Relaxed crystal structures

TiP2O6F2 (P-3m1), relaxed in r2SCAN+D4:
{"group": "P-3m1", "cell": {"a": 5.236, "c": 5.884}, "sites": [["Ti", "1a", 0, 0, 0], ["P", "2d", "1/3", "2/3", 0.2574], ["O", "6i", 0.173, 0.827, 0.1901], ["F", "2d", "1/3", "2/3", 0.5202]]}

Ti(PO3NH3)(PO4) (P3), relaxed in r2SCAN+D4:
{"group": "P3", "cell": {"a": 4.925, "c": 7.237}, "sites": [["Ti", "1a", 0, 0, 0], ["P", "1b", "1/3", "2/3", 0.2176], ["N", "1b", "1/3", "2/3", 0.4617], ["H", "3d", 0.4416, 0.5448, 0.5093], ["O", "3d", 0.0692, 0.3444, 0.1702], ["O", "3d", 0.9306, 0.6499, 0.8557], ["P", "1c", "2/3", "1/3", 0.7812], ["O", "1c", "2/3", "1/3", 0.5725]]}

BPO4NH3 (P3), relaxed in r2SCAN+D4:
{"group": "P3", "cell": {"a": 4.506, "c": 5.264}, "sites": [["B", "1b", "1/3", "2/3", 0.08], ["N", "1b", "1/3", "2/3", 0.3794], ["H", "3d", 0.4401, 0.5289, 0.4523], ["O", "3d", 0.6169, 0.6243, -0.0054], ["P", "1c", "2/3", "1/3", 0.8865], ["O", "1c", "2/3", "1/3", 0.6015]]}

Al(NH3)PO4 (P3), relaxed in r2SCAN+D4:
{"group": "P3", "cell": {"a": 4.928, "c": 5.462}, "sites": [["Al", "1b", "1/3", "2/3", 0.092], ["N", "1b", "1/3", "2/3", 0.4405], ["H", "3d", 0.4459, 0.5535, 0.508], ["O", "3d", 0.6286, 0.6032, -0.0096], ["P", "1c", "2/3", "1/3", 0.8853], ["O", "1c", "2/3", "1/3", 0.6099]]}

H2BPO5 (P1), relaxed in r2SCAN+D4:
{"group": "P1", "cell": {"a": 4.502, "b": 4.269, "c": 5.324, "alpha": 72.76, "beta": 94.62, "gamma": 118.01}, "sites": [["B", "1a", 0.978, 0.949, 0.09], ["P", "1a", 0.3494, 0.7014, 0.9014], ["O", "1a", 0.2377, 0.8305, 0.0994], ["O", "1a", 0.0846, 0.3156, 0.8893], ["O", "1a", 0.6734, 0.6853, -0.0049], ["O", "1a", 0.9385, 0.9525, 0.3525], ["O", "1a", 0.4183, 0.9716, 0.6216], ["H", "1a", 0.2091, 0.9656, 0.5174], ["H", "1a", 0.7634, 1.0023, 0.3963]]}

BPO4NH3 (P1), relaxed in r2SCAN+D4:
{"group": "P1", "cell": {"a": 4.487, "b": 11.596, "c": 5.333, "alpha": 89.84, "beta": 90.88, "gamma": 98.56}, "sites": [["B", "1a", 0, 0, 0.095], ["N", "1a", 0.9465, 0.0343, 0.3759], ["H", "1a", 0.0975, 0.9993, 0.4898], ["H", "1a", -0.0158, 0.122, 0.4142], ["H", "1a", 0.7357, 1.003, 0.4433], ["O", "1a", 0.2989, 0.9651, 0.1038], ["O", "1a", 0.9784, 0.0956, 0.9228], ["O", "1a", 0.781, 0.9006, 1.0165], ["P", "1a", 0.455, 0.8956, 0.9105], ["O", "1a", 0.4301, 0.9367, 0.6464], ["B", "1a", 0.6633, 0.3307, 0.0856], ["N", "1a", 0.6079, 0.3611, 0.3687], ["H", "1a", 0.7635, 0.3292, 0.4833], ["H", "1a", 0.64, 0.4499, 0.3909], ["H", "1a", 0.3982, 0.3289, 0.4368], ["O", "1a", 0.9658, 0.298, 0.0898], ["O", "1a", 0.6429, 0.4308, 0.9237], ["O", "1a", 0.447, 0.2323, 0.9989], ["P", "1a", 0.1179, 0.2254, 0.8981], ["O", "1a", 0.0853, 0.2624, 0.6325], ["B", "1a", 0.3237, 0.6662, 0.7751], ["N", "1a", 0.2635, 0.6992, 0.4925], ["H", "1a", 0.4179, 0.6686, 0.3798], ["H", "1a", 0.2956, 0.7881, 0.4732], ["H", "1a", 0.0536, 0.6667, 0.4187], ["O", "1a", 0.6237, 0.6319, 0.7674], ["O", "1a", 0.3119, 0.7657, -0.0607], ["O", "1a", 0.1091, 0.5685, -0.1382], ["P", "1a", 0.7827, 0.5609, -0.0397], ["O", "1a", 0.7561, 0.5985, 0.2255]]}

ZnP2O6N2H6 (P-3), relaxed in r2SCAN+D4:
{"group": "P-3", "cell": {"a": 5.5, "c": 5.598}, "sites": [["Zn", "1a", 0, 0, 0], ["P", "2d", "1/3", "2/3", 0.2667], ["N", "2d", "1/3", "2/3", 0.5877], ["O", "6g", 0.1435, 0.3597, 0.2119], ["H", "6g", 0.3032, 0.4785, 0.6569]]}

CdP2O6N2H6 (P-3), relaxed in r2SCAN+D4:
{"group": "P-3", "cell": {"a": 5.809, "c": 5.472}, "sites": [["Cd", "1a", 0, 0, 0], ["P", "2d", "1/3", "2/3", 0.2832], ["N", "2d", "1/3", "2/3", 0.6094], ["O", "6g", 0.139, 0.3799, 0.2235], ["H", "6g", 0.3341, 0.4997, 0.6772]]}

CdP2O6N2H6 (P21), relaxed in r2SCAN+D4:
{"group": "P2_1", "cell": {"a": 11.562, "b": 5.614, "c": 5.783, "beta": 119.83}, "sites": [["Cd", "2a", 0.7456, 0.2527, -0.004], ["P", "2a", 0.9202, 0.0821, 0.6706], ["N", "2a", 0.9304, 0.396, 0.68], ["O", "2a", 0.8296, 0.0292, 0.3772], ["O", "2a", 0.0608, -0.0073, 0.7791], ["O", "2a", 0.8599, 0.0253, 0.8443], ["H", "2a", 0.9368, 0.4562, 0.5171], ["H", "2a", 0.0134, 0.4519, 0.8568], ["H", "2a", 0.8438, 0.4612, 0.668], ["P", "2a", 0.4169, 0.0427, 0.667], ["N", "2a", 0.4006, 0.3561, 0.6544], ["O", "2a", 0.3231, -0.0351, 0.3845], ["O", "2a", 0.5637, 0.0074, 0.7633], ["O", "2a", 0.3751, -0.0327, 0.8658], ["H", "2a", 0.4055, 0.4203, 0.4908], ["H", "2a", 0.4791, 0.4265, 0.8273], ["H", "2a", 0.3121, 0.4107, 0.6431]]}

CdP2O6N2H6 (P3), relaxed in r2SCAN+D4:
{"group": "P3", "cell": {"a": 5.834, "c": 5.488}, "sites": [["Cd", "1a", 0, 0, -0.0275], ["P", "1b", "1/3", "2/3", 0.2675], ["N", "1b", "1/3", "2/3", 0.5904], ["O", "3d", 0.153, 0.3787, 0.2052], ["H", "3d", 0.3497, 0.508, 0.655], ["P", "1c", "2/3", "1/3", 0.8266], ["N", "1c", "2/3", "1/3", 0.1503], ["O", "3d", 0.856, 0.618, 0.757], ["H", "3d", 0.6595, 0.4981, 0.2111]]}

CdP2O6N2H6 (P-3), relaxed in r2SCAN+D4:
{"group": "P-3", "cell": {"a": 5.959, "c": 5.086}, "sites": [["Cd", "1a", 0, 0, 0], ["P", "2d", "1/3", "2/3", 0.1501], ["N", "2d", "1/3", "2/3", 0.7972], ["O", "6g", 0.1585, 0.386, 0.2247], ["H", "6g", 0.3478, 0.5105, 0.7305]]}
